Relaxed point defects in CuBS2 (I-42d)

Each is one defect in a periodic cell, named by the atoms that it adds and removes. Nearby atoms may have rearranged, and its site needn't be the most stable one. Unless it was free, the lattice is the bulk crystal's, which may come from another functional.

One Cu vacancy (B20Cu19S40), relaxed in PBEsol:
79
Lattice="-4.9399 0 9.0217 -9.8798 4.9399 0 -17.2896 -2.4699 -4.5108" pbc="T T T"
S -15.83 -1.292 -3.464
S -23.714 1.228 -3.384
Cu -22.23 -0.002 -2.253
Cu -17.262 -0.035 -2.296
B -24.717 2.491 -2.296
B -19.759 2.467 -2.257
Cu -12.352 0.002 -2.249
S -18.526 -1.49 -1.144
S -13.592 -1.49 -1.138
S -25.94 1.49 -1.145
S -20.996 1.487 -1.122
S -16.059 1.477 -1.146
S -11.12 1.486 -1.122
S -18.525 3.454 -1.127
S -13.581 3.451 -1.129
Cu -24.701 0.008 -0.009
Cu -19.767 -0.015 0
Cu -14.819 0 -0.007
Cu -9.878 0.003 0.007
Cu -4.934 0.004 -0.008
B -27.177 2.469 -0.013
B -22.241 2.469 0.001
B -17.286 2.463 -0.009
B -12.336 2.489 0.025
B -7.425 2.484 -0.026
S -11.341 3.761 1.049
S -21.249 -1.239 1.146
S -16.308 -1.235 1.121
S -11.372 -1.235 1.13
S -23.217 1.229 1.135
S -18.273 1.232 1.122
S -13.336 1.234 1.129
S -8.389 1.238 1.131
S -3.455 1.242 1.127
S -16.302 3.702 1.121
B -2.457 -0.022 2.217
Cu -9.908 2.501 2.214
B -22.254 -0.016 2.293
B -17.293 -0.005 2.257
B -12.352 0.006 2.258
B -7.407 0.002 2.252
Cu -29.67 2.438 2.295
Cu -24.702 2.473 2.255
Cu -19.758 2.468 2.255
Cu -14.82 2.468 2.259
S -18.529 -0.984 3.38
S -13.584 -0.981 3.389
S -25.935 0.984 3.381
S -20.989 0.983 3.384
S -16.056 0.983 3.387
S -11.106 0.996 3.374
S -6.171 0.978 3.389
S -18.519 3.956 3.383
S -13.581 3.957 3.377
S -23.409 -1.009 3.463
B -24.683 -0.013 4.485
B -19.774 -0.018 4.534
B -14.817 0.005 4.521
B -9.872 0.008 4.509
B -4.934 -0.005 4.523
Cu -27.173 2.469 4.506
Cu -22.229 2.465 4.514
Cu -17.279 2.476 4.523
Cu -12.348 2.473 4.511
S -15.805 -1.235 5.641
S -23.718 1.231 5.642
S -18.775 1.235 5.637
S -13.835 1.242 5.649
S -8.883 1.234 5.645
S -20.738 3.708 5.634
S -10.872 3.712 5.645
S -15.797 3.708 5.66
Cu -12.347 -0.001 6.765
Cu -7.379 0.028 6.807
B -19.752 2.47 6.766
B -14.796 2.486 6.81
B -9.879 2.473 6.762
S -11.112 1.49 7.889
S -13.64 3.48 7.977
